Relaxed point defects in KCs4Bi4 (C2/m)

Each is one defect in a periodic cell, named by the atoms that it adds and removes. Nearby atoms may have rearranged, and its site needn't be the most stable one. Unless it was free, the lattice is the bulk crystal's, which may come from another functional.

One Cs vacancy (Bi24Cs23K6), relaxed in r2SCAN+rVV10:
53
Lattice="-13.7525 0 -0.1206 2.7045 8.8161 11.075 -19.1615 0 -22.2706" pbc="T T T"
K -32.817 0 -22.297
Bi -27.273 0 -20.509
Cs -23.163 0 -20.439
Bi -28.994 0 -18.102
Cs -26.136 2.929 -18.014
Bi -22.082 2.947 -17.945
Cs -19.262 0 -17.789
Cs -16.359 2.908 -15.576
Cs -23.139 0 -15.466
Bi -13.482 0 -15.528
Bi -20.378 3.004 -15.469
Bi -29.069 5.832 -13.193
Bi -15.21 0 -13.143
Bi -22.159 3.055 -13.136
Cs -26.212 2.904 -13.036
Cs -19.338 5.974 -13.003
K -16.934 2.76 -11.505
K -22.755 0 -11.224
K -23.359 5.901 -11.25
Cs -13.547 0 -9.453
Cs -20.426 2.966 -9.405
Cs -13.612 5.78 -9.387
Bi -17.64 0 -9.275
Bi -17.634 5.881 -9.287
Bi -10.68 2.901 -9.242
Bi -19.417 0 -6.926
Cs -16.532 2.926 -6.887
Bi -12.489 2.914 -6.884
Cs -23.431 5.888 -6.939
Bi -19.378 5.87 -6.87
Cs -9.684 0 -6.75
Cs -13.65 0 -4.456
Cs -13.655 5.908 -4.501
Cs -6.816 2.908 -4.423
Bi -10.827 2.976 -4.372
Bi -17.673 5.812 -4.394
Bi -3.963 0 -4.331
Bi -19.454 5.761 -2.061
Bi -12.612 2.984 -1.997
Cs -9.792 0 -1.923
Bi -5.732 0 -1.939
Cs -16.634 2.842 -1.928
Cs -9.755 5.912 -1.841
K -14.229 6.056 -0.43
K -6.902 2.915 -0.054
Cs -10.908 3.036 1.688
Bi -7.975 5.916 1.833
Cs -3.969 5.85 1.791
Bi -1.177 2.935 1.909
Cs -13.828 5.89 4.188
Bi -9.784 5.903 4.191
Bi -8.122 5.84 6.703
Cs -4.111 5.909 6.652

One K vacancy (Bi24Cs24K5), relaxed in r2SCAN+rVV10:
53
Lattice="-13.7525 0 -0.1206 2.7045 8.8161 11.075 -19.1615 0 -22.2706" pbc="T T T"
Cs -22.992 0 -20.61
Bi -27.131 0 -20.466
Bi -28.935 0 -18.106
Cs -19.265 0 -18.138
Cs -26.141 2.95 -18.048
Bi -22.113 2.99 -17.973
Cs -23.175 0 -15.605
Cs -16.348 2.884 -15.578
Bi -13.474 0 -15.507
Bi -20.353 2.95 -15.538
Bi -28.984 5.766 -13.235
Cs -19.285 0 -13.066
Bi -15.208 0 -13.099
Cs -26.144 2.902 -13.117
Bi -22.068 2.93 -13.115
Cs -19.249 5.958 -12.976
K -23.333 5.852 -11.256
K -16.457 2.887 -11.196
K -9.581 0 -11.135
Cs -20.523 2.902 -9.394
Cs -13.665 5.958 -9.415
Bi -17.706 0 -9.292
Cs -13.629 0 -9.325
Bi -10.846 2.93 -9.276
Bi -17.683 5.766 -9.277
Cs -23.437 5.866 -6.973
Bi -19.44 0 -6.884
Bi -12.561 2.95 -6.853
Bi -19.409 5.826 -6.898
Cs -9.739 0 -6.786
Cs -16.566 2.884 -6.813
Bi -17.648 5.866 -4.463
Cs -13.644 5.932 -4.503
Bi -10.801 2.99 -4.418
Cs -13.649 0 -4.253
Bi -3.979 0 -4.285
Cs -6.773 2.95 -4.343
Bi -12.527 3.05 -2.04
Bi -19.363 5.886 -2.04
Bi -5.783 0 -1.925
Cs -16.545 2.859 -1.901
Cs -9.687 5.915 -1.922
Cs -9.922 0 -1.782
K -6.876 2.964 -0.06
K -13.753 5.929 -0.121
Cs -10.96 2.859 1.66
Bi -8.142 5.886 1.799
Cs -4.066 5.915 1.801
Bi -1.226 3.05 1.919
Bi -9.857 5.866 4.222
Cs -13.861 5.932 4.262
Bi -8.096 5.826 6.657
Cs -4.068 5.866 6.732

One Bi vacancy (Bi23Cs24K6), relaxed in r2SCAN+rVV10:
53
Lattice="-13.7525 0 -0.1206 2.7045 8.8161 11.075 -19.1615 0 -22.2706" pbc="T T T"
Cs -23.152 0 -20.449
Bi -28.719 0 -18.298
Cs -19.206 0 -17.991
Bi -22.124 2.939 -18.018
Cs -26.137 3.006 -18.002
Cs -23.188 0 -15.611
Bi -13.473 0 -15.57
Bi -20.344 2.908 -15.578
Cs -16.279 2.866 -15.63
Cs -26.174 2.927 -13.163
Bi -22.079 2.886 -13.168
Bi -28.95 5.883 -13.192
Cs -19.265 0 -13.062
Bi -15.192 0 -13.125
Cs -19.273 5.843 -13.105
K -23.229 5.728 -11.379
K -23.366 0 -11.297
K -16.444 2.92 -11.232
Cs -13.598 0 -9.383
Cs -20.468 2.907 -9.418
Bi -17.7 5.879 -9.374
Bi -17.656 0 -9.296
Bi -10.814 2.981 -9.317
Cs -13.675 5.864 -9.298
Bi -19.434 0 -6.903
Cs -9.733 0 -6.894
Cs -16.61 2.934 -6.872
Bi -12.553 2.925 -6.89
Cs -23.432 5.811 -6.927
Bi -19.419 5.877 -6.943
Cs -13.574 5.95 -4.555
Cs -13.621 0 -4.482
Bi -17.639 5.908 -4.503
Bi -10.779 2.918 -4.434
Cs -6.717 2.942 -4.391
Bi -3.947 0 -4.284
Bi -19.375 5.93 -2.093
Cs -9.748 0 -2.004
Bi -12.493 2.933 -1.997
Cs -16.569 2.973 -2.03
Cs -9.717 5.889 -1.967
Bi -5.687 0 -1.833
K -6.772 3.088 -0.184
K -13.74 5.896 -0.157
K -0.116 0 -0.094
Bi -1.243 2.937 1.821
Cs -10.971 2.952 1.777
Bi -8.109 5.835 1.758
Cs -4.011 5.909 1.777
Cs -13.905 5.882 4.203
Bi -9.848 5.891 4.185
Bi -8.075 5.898 6.641
Cs -4.012 5.874 6.684
